Relaxed surfaces of ZnSiAs2 (I-42d)

Miller indices refer to the conventional cell with roughly a = 5.6 Å, c = 10.8 Å. A slab's termination, or an adsorbate's site, needn't be the most stable one. Unless it was free, the lattice is the bulk crystal's, which may come from another functional.

A (110) slab with H added as an adsorbate (As12HSi6Zn6), relaxed in r2SCAN with the first 12 atoms held:
25
Lattice="6.7499 0 0 -2.0955 6.4164 0 0 0 23.9502" pbc="T T F"
As -1.056 5.592 5.351
As 3.424 2.555 5.722
Zn 3.087 0.134 6.211
Si 5.506 3.53 6.236
Zn -1.977 6.264 7.589
As 0.142 2.336 7.668
Si 2.37 3.157 7.74
As 2.442 5.522 7.856
As 3.449 2.318 9.693
Zn -1.002 3.145 9.731
As -0.876 5.605 9.72
Si 1.367 6.364 9.79
Zn 2.398 3.122 11.735
As 2.494 5.588 11.722
Si -1.995 6.352 11.685
As 0.088 2.313 11.757
As -0.893 5.499 13.608
As 3.536 2.342 13.707
Si -0.964 3.102 13.75
Zn 1.465 6.292 13.873
Zn 6.563 0.17 15.293
Si 2.358 3.156 15.598
As 0.056 2.537 15.785
As 2.438 5.463 15.893
H 2.959 2.471 16.775

A (110) slab with H added as an adsorbate (As12HSi6Zn6, net moment 1 μB), relaxed in r2SCAN with the first 12 atoms held:
25
Lattice="6.7499 0 0 -2.0955 6.4164 0 0 0 23.9502" pbc="T T F"
As -1.056 5.592 5.351
As 3.424 2.555 5.722
Zn 3.087 0.134 6.211
Si 5.506 3.53 6.236
Zn -1.977 6.264 7.589
As 0.142 2.336 7.668
Si 2.37 3.157 7.74
As 2.442 5.522 7.856
As 3.449 2.318 9.693
Zn -1.002 3.145 9.731
As -0.876 5.605 9.72
Si 1.367 6.364 9.79
Zn 2.395 3.129 11.731
As 2.502 5.581 11.705
Si -2.01 6.363 11.671
As 0.086 2.316 11.773
As -0.912 5.495 13.595
As 3.528 2.342 13.726
Si -0.984 3.113 13.756
Zn 1.411 6.311 13.799
Zn 6.65 0.221 15.32
Si 2.338 3.118 15.616
As 0.035 2.572 15.817
As 2.531 5.432 15.753
H 2.946 2.476 16.814

A (110) slab with H added as an adsorbate (As12HSi6Zn6, net moment 1 μB), relaxed in r2SCAN with the first 12 atoms held:
25
Lattice="6.7499 0 0 -2.0955 6.4164 0 0 0 23.9502" pbc="T T F"
As -1.056 5.592 5.351
As 3.424 2.555 5.722
Zn 3.087 0.134 6.211
Si 5.506 3.53 6.236
Zn -1.977 6.264 7.589
As 0.142 2.336 7.668
Si 2.37 3.157 7.74
As 2.442 5.522 7.856
As 3.449 2.318 9.693
Zn -1.002 3.145 9.731
As -0.876 5.605 9.72
Si 1.367 6.364 9.79
Zn 2.37 3.142 11.715
As 2.507 5.586 11.703
Si -2.007 6.36 11.67
As 0.07 2.316 11.783
As -0.922 5.514 13.611
As 3.5 2.379 13.747
Zn 1.377 6.36 13.726
Si -0.999 3.133 13.756
Zn 6.621 0.22 15.319
Si 2.304 3.102 15.641
As 2.491 5.431 15.714
As 0.003 2.568 15.834
H 1.674 5.82 16.917

A (110) slab with H added as an adsorbate (As12HSi6Zn6, net moment 1 μB), relaxed in r2SCAN with the first 12 atoms held:
25
Lattice="6.7499 0 0 -2.0955 6.4164 0 0 0 23.9502" pbc="T T F"
As -1.056 5.592 5.351
As 3.424 2.555 5.722
Zn 3.087 0.134 6.211
Si 5.506 3.53 6.236
Zn -1.977 6.264 7.589
As 0.142 2.336 7.668
Si 2.37 3.157 7.74
As 2.442 5.522 7.856
As 3.449 2.318 9.693
Zn -1.002 3.145 9.731
As -0.876 5.605 9.72
Si 1.367 6.364 9.79
Zn 2.343 3.136 11.703
As 2.512 5.583 11.725
Si -1.995 6.36 11.668
As 0.043 2.314 11.774
As -0.895 5.503 13.61
As 3.443 2.365 13.735
Si 5.685 3.127 13.73
Zn 1.5 6.342 13.845
Zn 6.412 0.209 15.083
Si 2.198 3.11 15.605
As -0.102 2.508 15.783
As 2.06 5.417 16.126
H 3.592 5.52 16.44
